Relaxed structures from a DFT study of interstitial F at the coincidence interface of B20 CoSi(001) with Ta-terminated WC-type TaN(0001)

They can include metastable forms and reference structures, such as a clean host or a free molecule. Learned potentials proposed many of the starting structures, and made any amorphous part.

A slab (Co80FN63Si80Ta84, net moment 1.2 μB), relaxed in r2SCAN with the first 74 atoms held:
308
Lattice="8.7644 0 0 -4.3822 17.5288 0 0 0 33.45" pbc="T T F"
N 7.292 2.448 13.733
N 1.429 2.474 13.706
N 4.379 2.505 13.719
N -0.018 4.941 13.67
N 2.913 4.954 13.697
N 5.825 4.983 13.695
N -1.473 7.415 13.727
N 1.437 7.44 13.696
N 0.001 9.927 13.716
N 5.828 0.007 13.765
N 4.38 7.473 13.751
N 2.921 9.933 13.775
N 5.842 9.959 13.778
N -1.463 12.439 13.833
N 1.44 12.474 13.785
N 0.008 15.025 13.794
N -1.473 17.503 13.765
N 4.363 17.49 13.776
N 4.381 12.469 13.867
N -2.93 14.991 13.857
N 2.909 14.967 13.851
Ta 2.89 1.722 15.095
Ta 7.297 4.138 15.067
Ta 2.886 6.648 15.109
Ta -1.422 9.074 15.103
Ta 0.023 1.628 15.238
Ta 1.437 4.118 15.25
Ta 4.364 4.226 15.189
Ta 0.008 6.552 15.202
Ta 2.894 11.606 15.223
Ta -1.439 14.159 15.224
Ta -0.01 16.723 15.237
Ta 2.881 16.682 15.194
Ta 5.803 1.726 15.277
Ta 5.821 6.644 15.283
Ta 1.441 9.048 15.258
Ta 4.381 9.159 15.267
Ta 0.008 11.543 15.253
Ta 1.414 14.095 15.29
Ta 5.857 11.592 15.386
Ta 4.412 14.145 15.418
Ta -2.922 16.674 15.365
Co 3.571 2.941 17.19
Co 7.95 3.071 17.195
Co 3.635 7.631 17.232
Co -0.873 7.708 17.216
Si 7.155 0.812 17.318
Si 2.756 5.24 17.264
Si 7.116 5.425 17.272
Si 2.671 0.666 17.35
Si 2.774 9.882 17.358
Si -1.777 9.964 17.398
Co 3.743 12.031 17.443
Co -0.918 12.128 17.419
Co -0.904 16.055 17.429
Co 3.705 16.214 17.409
Si 2.769 14.113 17.507
Si 1.381 12.011 17.594
Si -1.949 14.087 17.613
Si 1.373 16.198 17.593
Si 1.377 7.549 17.685
Si 1.378 2.992 17.815
Si 5.741 3.105 17.772
Co 0.522 5.383 17.993
Co 4.878 5.384 18.036
Si 5.742 7.591 17.963
Co 0.504 9.844 18.002
Co 4.888 0.867 18.053
Co 0.491 0.895 18.177
Co 0.541 14.1 18.211
Si -3.023 16.18 18.212
Co 4.858 9.792 18.264
Si 5.747 11.91 18.281
Co 4.791 14.097 18.467
Ta -0.011 1.605 6.521
Ta 2.911 1.605 6.519
Ta 5.832 1.606 6.52
Ta 1.45 4.12 6.5
Ta 4.372 4.12 6.501
Ta 7.293 4.12 6.5
Ta -0.01 6.638 6.503
Ta 2.912 6.639 6.505
Ta 5.832 6.639 6.506
Ta 1.452 9.15 6.526
Ta -1.471 9.15 6.527
Ta 4.373 9.15 6.531
Ta -0.01 16.633 6.549
Ta 5.833 11.65 6.559
Ta -0.009 11.65 6.553
Ta 2.914 11.65 6.557
Ta -1.471 14.141 6.567
Ta 1.452 14.142 6.565
Ta 4.373 14.141 6.571
Ta -2.932 16.632 6.553
Ta 2.912 16.632 6.551
N 1.449 2.449 7.983
N 4.372 2.449 7.983
N 7.293 2.448 7.983
N -0.011 4.961 7.968
N 2.911 4.962 7.969
N 5.832 4.963 7.97
N -1.471 7.473 7.981
N 1.451 7.473 7.981
N 4.373 7.474 7.984
N -0.009 9.979 8.008
N 2.914 9.98 8.012
N 5.833 9.98 8.014
N -1.471 12.477 8.037
N 1.453 12.477 8.035
N 4.374 12.478 8.041
N -2.932 14.971 8.042
N -0.01 14.971 8.037
N 2.914 14.971 8.04
N -1.472 17.47 8.014
N 1.451 17.47 8.013
N 4.372 17.469 8.016
Ta -0.011 1.618 9.41
Ta 2.91 1.619 9.406
Ta 5.832 1.619 9.409
Ta 1.45 4.126 9.386
Ta 4.371 4.127 9.386
Ta 7.293 4.126 9.384
Ta -0.01 6.635 9.389
Ta 2.912 6.636 9.391
Ta 5.832 6.636 9.394
Ta -1.47 9.142 9.415
Ta 1.452 9.142 9.416
Ta 4.373 9.143 9.423
Ta -0.009 11.644 9.446
Ta -2.932 16.642 9.449
Ta -0.01 16.644 9.441
Ta 2.912 16.643 9.445
Ta 2.914 11.645 9.453
Ta 5.834 11.645 9.458
Ta -1.471 14.144 9.465
Ta 1.452 14.144 9.461
Ta 4.374 14.143 9.473
N 7.291 2.449 10.849
N 1.445 2.458 10.848
N 4.374 2.459 10.848
N -0.008 4.959 10.83
N 2.909 4.96 10.833
N 5.829 4.967 10.833
N -1.474 7.462 10.847
N 1.449 7.468 10.844
N 4.375 7.471 10.854
N -0.005 9.97 10.874
N 2.915 9.971 10.885
N 5.831 9.977 10.888
N -1.473 12.474 10.918
N 1.453 12.477 10.909
N 4.378 12.478 10.93
N -2.933 14.976 10.931
N -0.009 14.978 10.914
N 2.916 14.972 10.923
N -1.475 17.475 10.885
N 1.45 17.483 10.885
N 4.374 17.475 10.892
Ta -0.015 1.62 12.31
Ta 2.909 1.627 12.287
Ta 5.83 1.631 12.315
Ta 1.448 4.129 12.283
Ta 4.371 4.137 12.278
Ta 7.288 4.126 12.259
Ta -0.012 6.624 12.279
Ta 2.912 6.63 12.274
Ta 5.829 6.634 12.3
Ta -1.472 9.128 12.297
Ta 1.456 9.131 12.315
Ta 4.377 9.137 12.333
Ta -0.007 11.636 12.345
Ta 2.91 16.648 12.345
Ta -0.01 16.66 12.341
Ta 2.917 11.637 12.357
Ta 5.835 11.64 12.387
Ta -1.467 14.144 12.376
Ta 1.453 14.145 12.37
Ta 4.375 14.142 12.411
Ta -2.934 16.648 12.371
Co 2.654 4.359 19.349
Co 7.027 4.38 19.322
Si 3.55 2.197 19.437
Si 7.912 2.227 19.433
Si 3.536 6.641 19.419
Si -0.827 6.657 19.402
Co -1.703 8.824 19.436
Co 2.611 8.776 19.385
Co 2.619 17.489 19.427
Si -0.8 11.049 19.539
Co -1.684 17.504 19.515
Si 3.516 11.026 19.581
Co 2.609 13.114 19.559
Si -0.814 15.351 19.623
Si 3.488 15.406 19.642
Co -1.707 13.165 19.659
Si 0.515 4.419 20.175
Si 4.902 4.431 20.191
Si 0.511 8.825 20.22
Si 0.512 0.044 20.335
Si 4.907 0.023 20.287
Co 1.411 2.177 20.325
Co 5.78 2.164 20.298
Co 1.396 6.554 20.299
Co 5.796 6.571 20.291
Si 4.909 8.812 20.312
Co 1.401 10.925 20.433
Si 0.52 13.176 20.373
Co 5.798 10.948 20.456
Si 4.898 13.182 20.493
Co -2.977 15.336 20.506
Co 1.39 15.302 20.48
Co 3.612 3.119 21.579
Co 7.963 3.119 21.561
Si 2.716 5.245 21.62
Si 7.095 5.247 21.617
Co -0.771 7.484 21.586
Co 3.59 7.478 21.595
Si 2.714 0.879 21.7
Si 7.081 0.88 21.688
Si -1.647 9.621 21.71
Si 2.71 9.597 21.714
Co -0.77 11.868 21.737
Co 3.56 11.851 21.726
Co -0.772 16.269 21.729
Co 3.568 16.282 21.717
Si -1.661 14.023 21.818
Si 2.704 14.008 21.798
Si 1.333 3.064 22.447
Si 5.733 3.065 22.453
Co 0.47 5.302 22.494
Co 4.846 5.291 22.506
Si 1.355 7.429 22.473
Si 5.731 7.418 22.477
Co 0.462 0.924 22.562
Co 4.856 0.928 22.56
Co 0.468 9.653 22.584
Co 4.852 9.659 22.583
Si 1.344 11.795 22.585
Si 5.729 11.804 22.587
Si -3.056 16.217 22.578
Si 1.339 16.216 22.574
Co 0.474 14.053 22.673
Co 4.843 14.053 22.661
Co 2.656 4.362 23.768
Co 7.047 4.374 23.784
Co -1.723 8.72 23.826
Co 2.661 8.729 23.847
Co 2.654 0.001 23.858
Co 7.035 0.003 23.868
Si 3.544 2.242 23.88
Si 7.927 2.248 23.878
Si -0.825 6.596 23.888
Si 3.563 6.604 23.896
Co -1.725 13.123 23.921
Co 2.637 13.126 23.919
Si -0.827 10.971 23.962
Si 3.544 10.963 23.969
Si -0.846 15.384 23.976
Si 3.54 15.386 23.974
Si 0.519 0.067 24.743
Si 4.905 0.068 24.741
Co 1.41 2.213 24.702
Co 5.797 2.207 24.7
Si 0.535 4.434 24.682
Si 4.918 4.421 24.665
Co 1.429 6.568 24.705
Co 5.804 6.589 24.723
Si 0.541 8.789 24.733
Si 4.924 8.8 24.731
Co 1.409 10.948 24.792
Co 5.804 10.949 24.768
Si 0.527 13.183 24.807
Si 4.905 13.189 24.789
Co 1.412 15.344 24.788
Co -2.977 15.359 24.79
Co 3.539 3.133 25.971
Co 7.935 3.14 25.979
Co -0.821 7.499 25.994
Co 3.593 7.505 26.015
Co -0.833 16.302 26.05
Co -0.836 11.875 26.067
Co 3.543 11.892 26.059
Co 3.541 16.299 26.056
Si 7.073 5.274 26.216
Si 2.674 0.926 26.281
Si 7.056 0.924 26.281
Si 2.683 5.287 26.275
Si -1.711 9.606 26.294
Si 2.681 9.624 26.314
Si 2.674 14.047 26.342
Si -1.7 14.051 26.325
Co 4.874 5.31 26.734
Co 4.87 0.981 26.848
Si 5.687 3.144 26.847
Co 0.494 5.333 26.824
Co 0.486 0.982 26.854
Si 1.314 3.144 26.866
Si 1.336 7.486 26.89
Co 0.487 9.693 26.871
Co 4.863 9.735 26.854
Si 1.314 11.888 26.946
Si 5.69 11.9 26.928
Co 0.484 14.109 26.914
Co 4.872 14.119 26.904
Si -3.072 16.306 26.927
Si 1.305 16.299 26.936
Si 5.697 7.51 27.061
F 6.015 7.392 28.653

A slab (Co80FN63Si80Ta84, net moment 1 μB), relaxed in r2SCAN with the first 74 atoms held:
308
Lattice="8.7644 0 0 -4.3822 17.5288 0 0 0 33.45" pbc="T T F"
N 7.292 2.448 13.733
N 1.429 2.474 13.706
N 4.379 2.505 13.719
N -0.018 4.941 13.67
N 2.913 4.954 13.697
N 5.825 4.983 13.695
N -1.473 7.415 13.727
N 1.437 7.44 13.696
N 0.001 9.927 13.716
N 5.828 0.007 13.765
N 4.38 7.473 13.751
N 2.921 9.933 13.775
N 5.842 9.959 13.778
N -1.463 12.439 13.833
N 1.44 12.474 13.785
N 0.008 15.025 13.794
N -1.473 17.503 13.765
N 4.363 17.49 13.776
N 4.381 12.469 13.867
N -2.93 14.991 13.857
N 2.909 14.967 13.851
Ta 2.89 1.722 15.095
Ta 7.297 4.138 15.067
Ta 2.886 6.648 15.109
Ta -1.422 9.074 15.103
Ta 0.023 1.628 15.238
Ta 1.437 4.118 15.25
Ta 4.364 4.226 15.189
Ta 0.008 6.552 15.202
Ta 2.894 11.606 15.223
Ta -1.439 14.159 15.224
Ta -0.01 16.723 15.237
Ta 2.881 16.682 15.194
Ta 5.803 1.726 15.277
Ta 5.821 6.644 15.283
Ta 1.441 9.048 15.258
Ta 4.381 9.159 15.267
Ta 0.008 11.543 15.253
Ta 1.414 14.095 15.29
Ta 5.857 11.592 15.386
Ta 4.412 14.145 15.418
Ta -2.922 16.674 15.365
Co 3.571 2.941 17.19
Co 7.95 3.071 17.195
Co 3.635 7.631 17.232
Co -0.873 7.708 17.216
Si 7.155 0.812 17.318
Si 2.756 5.24 17.264
Si 7.116 5.425 17.272
Si 2.671 0.666 17.35
Si 2.774 9.882 17.358
Si -1.777 9.964 17.398
Co 3.743 12.031 17.443
Co -0.918 12.128 17.419
Co -0.904 16.055 17.429
Co 3.705 16.214 17.409
Si 2.769 14.113 17.507
Si 1.381 12.011 17.594
Si -1.949 14.087 17.613
Si 1.373 16.198 17.593
Si 1.377 7.549 17.685
Si 1.378 2.992 17.815
Si 5.741 3.105 17.772
Co 0.522 5.383 17.993
Co 4.878 5.384 18.036
Si 5.742 7.591 17.963
Co 0.504 9.844 18.002
Co 4.888 0.867 18.053
Co 0.491 0.895 18.177
Co 0.541 14.1 18.211
Si -3.023 16.18 18.212
Co 4.858 9.792 18.264
Si 5.747 11.91 18.281
Co 4.791 14.097 18.467
Ta -0.011 1.605 6.521
Ta 2.911 1.606 6.519
Ta 5.832 1.606 6.52
Ta 1.45 4.12 6.5
Ta 4.372 4.12 6.501
Ta 7.293 4.12 6.5
Ta -0.01 6.638 6.503
Ta 2.912 6.638 6.505
Ta 5.832 6.639 6.506
Ta -1.471 9.15 6.527
Ta 1.452 9.15 6.526
Ta 4.373 9.15 6.531
Ta -0.01 16.633 6.549
Ta 5.833 11.65 6.559
Ta -0.009 11.65 6.553
Ta 2.914 11.65 6.557
Ta -1.471 14.141 6.567
Ta 1.452 14.141 6.565
Ta 4.373 14.141 6.571
Ta -2.932 16.632 6.553
Ta 2.912 16.632 6.551
N 1.449 2.449 7.983
N 4.372 2.449 7.983
N 7.293 2.448 7.983
N -0.011 4.961 7.968
N 2.911 4.962 7.969
N 5.832 4.963 7.97
N -1.471 7.473 7.981
N 1.451 7.473 7.981
N 4.373 7.474 7.984
N -0.009 9.979 8.008
N 2.914 9.98 8.012
N 5.833 9.98 8.014
N -1.471 12.477 8.037
N 1.453 12.477 8.035
N 4.374 12.478 8.041
N -2.932 14.971 8.042
N -0.01 14.971 8.037
N 2.914 14.971 8.04
N -1.472 17.47 8.014
N 1.451 17.47 8.013
N 4.372 17.469 8.016
Ta -0.011 1.618 9.41
Ta 2.91 1.619 9.407
Ta 5.832 1.619 9.409
Ta 1.45 4.126 9.386
Ta 4.371 4.127 9.386
Ta 7.293 4.126 9.384
Ta -0.01 6.635 9.389
Ta 2.912 6.636 9.391
Ta 5.832 6.636 9.394
Ta -1.47 9.142 9.415
Ta 1.452 9.142 9.416
Ta 4.373 9.143 9.423
Ta -0.009 11.644 9.446
Ta -2.932 16.642 9.449
Ta -0.01 16.644 9.441
Ta 2.912 16.643 9.445
Ta 2.914 11.645 9.453
Ta 5.834 11.645 9.458
Ta -1.471 14.144 9.465
Ta 1.452 14.144 9.461
Ta 4.374 14.143 9.473
N 7.291 2.449 10.849
N 1.445 2.458 10.848
N 4.374 2.459 10.848
N -0.008 4.959 10.83
N 2.909 4.96 10.833
N 5.829 4.967 10.833
N -1.474 7.462 10.847
N 1.449 7.468 10.844
N 4.375 7.471 10.854
N -0.005 9.97 10.874
N 2.915 9.971 10.885
N 5.831 9.977 10.888
N -1.473 12.474 10.918
N 1.453 12.477 10.909
N 4.378 12.478 10.93
N -2.933 14.976 10.931
N -0.009 14.978 10.914
N 2.916 14.972 10.923
N -1.475 17.475 10.885
N 1.45 17.483 10.885
N 4.374 17.475 10.892
Ta -0.015 1.62 12.31
Ta 2.909 1.627 12.287
Ta 5.83 1.631 12.315
Ta 1.448 4.129 12.283
Ta 4.371 4.137 12.278
Ta 7.288 4.126 12.259
Ta -0.012 6.624 12.279
Ta 2.912 6.63 12.274
Ta 5.829 6.634 12.3
Ta -1.472 9.128 12.297
Ta 1.456 9.131 12.315
Ta 4.377 9.137 12.333
Ta -0.007 11.636 12.345
Ta 2.91 16.648 12.345
Ta -0.01 16.66 12.341
Ta 2.917 11.637 12.357
Ta 5.835 11.64 12.387
Ta -1.467 14.144 12.376
Ta 1.453 14.145 12.37
Ta 4.375 14.142 12.411
Ta -2.934 16.648 12.371
Co 2.655 4.356 19.348
Co 7.027 4.379 19.322
Si 3.55 2.197 19.436
Si 7.913 2.227 19.433
Si 3.534 6.642 19.417
Si -0.824 6.657 19.403
Co -1.703 8.824 19.435
Co 2.611 8.778 19.385
Co 2.619 17.49 19.428
Si -0.8 11.048 19.539
Co -1.685 17.504 19.515
Si 3.516 11.026 19.58
Co 2.608 13.114 19.558
Si -0.814 15.351 19.623
Si 3.487 15.407 19.642
Co -1.708 13.165 19.659
Si 0.517 4.421 20.176
Si 4.902 4.431 20.191
Si 0.511 8.823 20.223
Si 0.512 0.044 20.335
Si 4.906 0.022 20.287
Co 1.411 2.177 20.327
Co 5.779 2.164 20.299
Co 1.399 6.558 20.295
Co 5.795 6.569 20.288
Si 4.909 8.812 20.311
Co 1.4 10.926 20.433
Si 0.52 13.176 20.372
Co 5.799 10.947 20.457
Si 4.898 13.182 20.494
Co -2.977 15.336 20.505
Co 1.39 15.301 20.48
Co 3.614 3.12 21.579
Co 7.963 3.12 21.56
Si 2.714 5.246 21.618
Si 7.096 5.248 21.618
Co -0.778 7.482 21.585
Co 3.591 7.479 21.594
Si 2.713 0.879 21.7
Si 7.082 0.881 21.688
Si -1.648 9.617 21.712
Si 2.709 9.597 21.713
Co -0.772 11.869 21.736
Co 3.559 11.851 21.726
Co -0.773 16.269 21.728
Co 3.568 16.282 21.717
Si -1.663 14.024 21.819
Si 2.704 14.008 21.798
Si 1.333 3.065 22.448
Si 5.734 3.066 22.454
Co 0.47 5.298 22.495
Co 4.844 5.292 22.507
Si 1.352 7.428 22.468
Si 5.733 7.42 22.476
Co 0.462 0.924 22.562
Co 4.856 0.93 22.559
Co 0.469 9.654 22.581
Co 4.851 9.66 22.582
Si 1.344 11.794 22.586
Si 5.728 11.804 22.587
Si -3.056 16.218 22.579
Si 1.338 16.216 22.573
Co 0.472 14.052 22.673
Co 4.842 14.054 22.661
Co 2.659 4.362 23.768
Co 7.047 4.374 23.784
Co -1.725 8.723 23.832
Co 2.658 8.728 23.845
Co 2.653 0.001 23.859
Co 7.034 0.003 23.868
Si 3.545 2.242 23.882
Si 7.927 2.248 23.878
Si -0.826 6.599 23.883
Si 3.562 6.605 23.895
Co -1.726 13.123 23.921
Co 2.636 13.126 23.919
Si -0.828 10.969 23.963
Si 3.543 10.963 23.969
Si -0.847 15.383 23.976
Si 3.539 15.386 23.974
Si 0.519 0.067 24.743
Si 4.904 0.068 24.741
Co 1.41 2.214 24.702
Co 5.798 2.207 24.701
Si 0.534 4.434 24.681
Si 4.918 4.42 24.665
Co 1.427 6.569 24.704
Co 5.804 6.588 24.722
Si 0.539 8.789 24.731
Si 4.923 8.801 24.731
Co 1.408 10.949 24.793
Co 5.801 10.952 24.769
Si 0.525 13.182 24.808
Si 4.904 13.19 24.789
Co 1.411 15.344 24.787
Co -2.978 15.359 24.79
Co 3.538 3.133 25.973
Co 7.935 3.14 25.979
Co -0.822 7.497 25.994
Co 3.592 7.506 26.013
Co -0.833 16.302 26.05
Co -0.836 11.875 26.068
Co 3.542 11.892 26.059
Co 3.541 16.3 26.056
Si 7.073 5.273 26.214
Si 2.673 0.926 26.282
Si 7.056 0.924 26.282
Si 2.683 5.288 26.275
Si -1.711 9.605 26.287
Si 2.681 9.625 26.313
Si 2.672 14.047 26.342
Si -1.701 14.052 26.326
Co 4.874 5.31 26.734
Co 4.87 0.981 26.849
Si 5.687 3.143 26.847
Co 0.494 5.333 26.823
Co 0.486 0.982 26.854
Si 1.314 3.144 26.866
Si 1.336 7.486 26.889
Co 0.487 9.693 26.871
Co 4.864 9.736 26.853
Si 1.314 11.889 26.947
Si 5.689 11.902 26.928
Co 0.483 14.109 26.915
Co 4.871 14.119 26.904
Si -3.073 16.306 26.927
Si 1.305 16.299 26.936
Si 5.698 7.51 27.06
F 6.015 7.393 28.652

A slab (Co80FN63Si80Ta84), relaxed in r2SCAN with the first 74 atoms held:
308
Lattice="8.7644 0 0 -4.3822 17.5288 0 0 0 33.45" pbc="T T F"
N 7.292 2.448 13.733
N 1.429 2.474 13.706
N 4.379 2.505 13.719
N -0.018 4.941 13.67
N 2.913 4.954 13.697
N 5.825 4.983 13.695
N -1.473 7.415 13.727
N 1.437 7.44 13.696
N 0.001 9.927 13.716
N 5.828 0.007 13.765
N 4.38 7.473 13.751
N 2.921 9.933 13.775
N 5.842 9.959 13.778
N -1.463 12.439 13.833
N 1.44 12.474 13.785
N 0.008 15.025 13.794
N -1.473 17.503 13.765
N 4.363 17.49 13.776
N 4.381 12.469 13.867
N -2.93 14.991 13.857
N 2.909 14.967 13.851
Ta 2.89 1.722 15.095
Ta 7.297 4.138 15.067
Ta 2.886 6.648 15.109
Ta -1.422 9.074 15.103
Ta 0.023 1.628 15.238
Ta 1.437 4.118 15.25
Ta 4.364 4.226 15.189
Ta 0.008 6.552 15.202
Ta 2.894 11.606 15.223
Ta -1.439 14.159 15.224
Ta -0.01 16.723 15.237
Ta 2.881 16.682 15.194
Ta 5.803 1.726 15.277
Ta 5.821 6.644 15.283
Ta 1.441 9.048 15.258
Ta 4.381 9.159 15.267
Ta 0.008 11.543 15.253
Ta 1.414 14.095 15.29
Ta 5.857 11.592 15.386
Ta 4.412 14.145 15.418
Ta -2.922 16.674 15.365
Co 3.571 2.941 17.19
Co 7.95 3.071 17.195
Co 3.635 7.631 17.232
Co -0.873 7.708 17.216
Si 7.155 0.812 17.318
Si 2.756 5.24 17.264
Si 7.116 5.425 17.272
Si 2.671 0.666 17.35
Si 2.774 9.882 17.358
Si -1.777 9.964 17.398
Co 3.743 12.031 17.443
Co -0.918 12.128 17.419
Co -0.904 16.055 17.429
Co 3.705 16.214 17.409
Si 2.769 14.113 17.507
Si 1.381 12.011 17.594
Si -1.949 14.087 17.613
Si 1.373 16.198 17.593
Si 1.377 7.549 17.685
Si 1.378 2.992 17.815
Si 5.741 3.105 17.772
Co 0.522 5.383 17.993
Co 4.878 5.384 18.036
Si 5.742 7.591 17.963
Co 0.504 9.844 18.002
Co 4.888 0.867 18.053
Co 0.491 0.895 18.177
Co 0.541 14.1 18.211
Si -3.023 16.18 18.212
Co 4.858 9.792 18.264
Si 5.747 11.91 18.281
Co 4.791 14.097 18.467
Ta -0.011 1.605 6.521
Ta 2.911 1.606 6.519
Ta 5.832 1.606 6.52
Ta 1.45 4.12 6.5
Ta 4.372 4.12 6.501
Ta 7.293 4.12 6.5
Ta -0.01 6.638 6.503
Ta 2.912 6.638 6.505
Ta 5.832 6.639 6.506
Ta 1.452 9.15 6.526
Ta -1.471 9.15 6.527
Ta 4.373 9.15 6.531
Ta -0.01 16.633 6.549
Ta 5.833 11.65 6.559
Ta -0.009 11.65 6.553
Ta 2.914 11.65 6.557
Ta -1.471 14.141 6.567
Ta 1.452 14.141 6.565
Ta 4.373 14.141 6.571
Ta -2.932 16.632 6.553
Ta 2.912 16.632 6.551
N 1.449 2.449 7.983
N 4.372 2.449 7.983
N 7.293 2.448 7.983
N -0.011 4.961 7.968
N 2.911 4.962 7.969
N 5.832 4.962 7.97
N -1.471 7.473 7.981
N 1.451 7.473 7.981
N 4.373 7.474 7.984
N -0.009 9.979 8.008
N 2.914 9.98 8.012
N 5.833 9.98 8.014
N -1.471 12.477 8.037
N 1.453 12.477 8.035
N 4.374 12.478 8.041
N -2.932 14.971 8.042
N -0.01 14.971 8.037
N 2.914 14.971 8.04
N -1.472 17.47 8.014
N 1.451 17.47 8.013
N 4.372 17.469 8.016
Ta -0.011 1.618 9.41
Ta 2.91 1.619 9.407
Ta 5.832 1.619 9.409
Ta 1.45 4.126 9.386
Ta 4.371 4.127 9.386
Ta 7.293 4.126 9.384
Ta -0.01 6.635 9.389
Ta 2.912 6.636 9.391
Ta 5.832 6.636 9.394
Ta -1.47 9.142 9.415
Ta 1.452 9.142 9.416
Ta 4.373 9.143 9.423
Ta -0.009 11.644 9.446
Ta -2.932 16.642 9.449
Ta -0.01 16.644 9.441
Ta 2.912 16.643 9.445
Ta 2.914 11.645 9.453
Ta 5.834 11.645 9.458
Ta -1.471 14.144 9.465
Ta 1.452 14.144 9.461
Ta 4.374 14.143 9.473
N 7.291 2.449 10.849
N 1.445 2.458 10.848
N 4.374 2.459 10.848
N -0.008 4.959 10.83
N 2.909 4.96 10.833
N 5.829 4.967 10.833
N -1.474 7.462 10.847
N 1.449 7.468 10.844
N 4.375 7.471 10.854
N -0.005 9.97 10.874
N 2.915 9.971 10.885
N 5.831 9.977 10.888
N -1.473 12.474 10.918
N 1.453 12.477 10.909
N 4.378 12.478 10.93
N -2.933 14.976 10.931
N -0.009 14.978 10.913
N 2.916 14.972 10.923
N -1.475 17.475 10.885
N 1.45 17.483 10.885
N 4.374 17.475 10.892
Ta -0.015 1.62 12.31
Ta 2.909 1.627 12.287
Ta 5.83 1.631 12.315
Ta 1.448 4.129 12.283
Ta 4.371 4.137 12.278
Ta 7.288 4.126 12.26
Ta -0.012 6.624 12.279
Ta 2.912 6.63 12.274
Ta 5.829 6.634 12.3
Ta -1.472 9.127 12.297
Ta 1.456 9.131 12.315
Ta 4.377 9.137 12.333
Ta -0.007 11.636 12.345
Ta 2.91 16.648 12.345
Ta -0.01 16.66 12.341
Ta 2.917 11.637 12.357
Ta 5.835 11.64 12.387
Ta -1.467 14.144 12.376
Ta 1.453 14.145 12.37
Ta 4.375 14.142 12.411
Ta -2.934 16.648 12.371
Co 2.652 4.349 19.347
Co 7.027 4.378 19.321
Si 3.554 2.196 19.438
Si 7.902 2.222 19.428
Si 3.537 6.641 19.416
Si -0.825 6.661 19.399
Co -1.704 8.827 19.432
Co 2.613 8.78 19.384
Co 2.619 17.489 19.43
Si -0.798 11.049 19.538
Co -1.689 17.507 19.518
Si 3.516 11.029 19.581
Co 2.608 13.116 19.561
Si -0.812 15.351 19.625
Si 3.488 15.405 19.644
Co -1.705 13.162 19.663
Si 0.517 4.426 20.167
Si 4.902 4.43 20.189
Si 0.512 8.823 20.218
Si 0.508 0.039 20.338
Si 4.907 0.023 20.29
Co 1.405 2.167 20.342
Co 5.778 2.16 20.304
Co 1.4 6.556 20.29
Co 5.793 6.575 20.283
Si 4.909 8.811 20.311
Co 1.399 10.925 20.438
Si 0.521 13.181 20.38
Co 5.798 10.948 20.454
Si 4.9 13.184 20.495
Co -2.972 15.337 20.511
Co 1.391 15.305 20.484
Co -0.774 3.115 21.551
Co 3.608 3.12 21.58
Si 2.709 5.241 21.618
Si 7.101 5.252 21.594
Co -0.772 7.485 21.582
Co 3.587 7.478 21.588
Si 2.718 0.879 21.71
Si 7.082 0.879 21.694
Si -1.645 9.619 21.707
Si 2.713 9.598 21.713
Co -0.768 11.858 21.733
Co 3.563 11.853 21.729
Co -0.769 16.271 21.733
Co 3.571 16.282 21.724
Si -1.657 14.02 21.825
Si 2.707 14.009 21.803
Si 1.339 3.071 22.465
Si 5.723 3.055 22.452
Co 0.464 5.295 22.486
Co 4.843 5.284 22.497
Si 1.347 7.426 22.465
Si 5.734 7.419 22.466
Co 0.462 0.94 22.567
Co 4.858 0.927 22.573
Co 0.471 9.662 22.578
Co 4.857 9.662 22.581
Si 1.346 11.802 22.588
Si 5.734 11.803 22.593
Si -3.054 16.218 22.585
Si 1.345 16.218 22.584
Co 0.482 14.059 22.672
Co 4.845 14.052 22.668
Co 7.051 4.354 23.708
Co 2.658 4.365 23.78
Co -1.711 8.721 23.825
Co 2.652 8.731 23.842
Co 2.656 0.003 23.865
Co 7.044 0.011 23.879
Si 3.557 2.255 23.889
Si 7.94 2.26 23.925
Si -0.846 6.565 23.913
Si 3.553 6.599 23.865
Co -1.723 13.122 23.93
Co 2.646 13.124 23.926
Si -0.827 10.969 23.966
Si 3.546 10.962 23.968
Si -0.84 15.382 23.982
Si 3.546 15.388 23.984
Co 1.414 2.219 24.713
Co 5.815 2.22 24.724
Si 0.487 4.44 24.678
Si 4.984 4.447 24.703
Co 1.417 6.571 24.683
Co 5.783 6.583 24.666
Si 0.526 8.781 24.73
Si 4.925 8.789 24.712
Si 0.527 0.07 24.755
Si 4.916 0.075 24.754
Co 1.41 10.948 24.793
Co 5.805 10.932 24.779
Si 0.531 13.187 24.808
Si 4.913 13.182 24.798
Co 1.42 15.349 24.797
Co -2.972 15.359 24.796
Co 3.57 3.152 25.971
Co -0.835 7.471 26.024
Co 3.57 7.493 25.974
Co 7.927 3.179 26.062
Co -0.825 11.873 26.072
Co 3.558 11.874 26.067
Co -0.825 16.302 26.055
Co 3.551 16.303 26.067
Si 2.695 5.279 26.223
Si 2.689 0.932 26.276
Si 7.069 0.937 26.311
Si -1.681 9.62 26.293
Si 2.698 9.624 26.289
Si -1.693 14.045 26.328
Si 2.684 14.042 26.343
Co 0.518 5.34 26.769
Co 4.88 5.335 26.818
Si 5.716 7.454 26.837
Co 0.509 0.987 26.864
Co 4.877 0.988 26.861
Si 1.336 3.16 26.851
Si 5.692 3.15 26.867
Si 1.345 7.488 26.852
Co 0.508 9.692 26.874
Co 4.894 9.674 26.88
Si 1.327 11.891 26.947
Si 5.695 11.871 26.945
Co 0.494 14.111 26.917
Co 4.881 14.108 26.91
Si -3.064 16.302 26.933
Si 1.314 16.305 26.944
Si 7.092 5.267 27.287
F 7.295 5.215 28.904
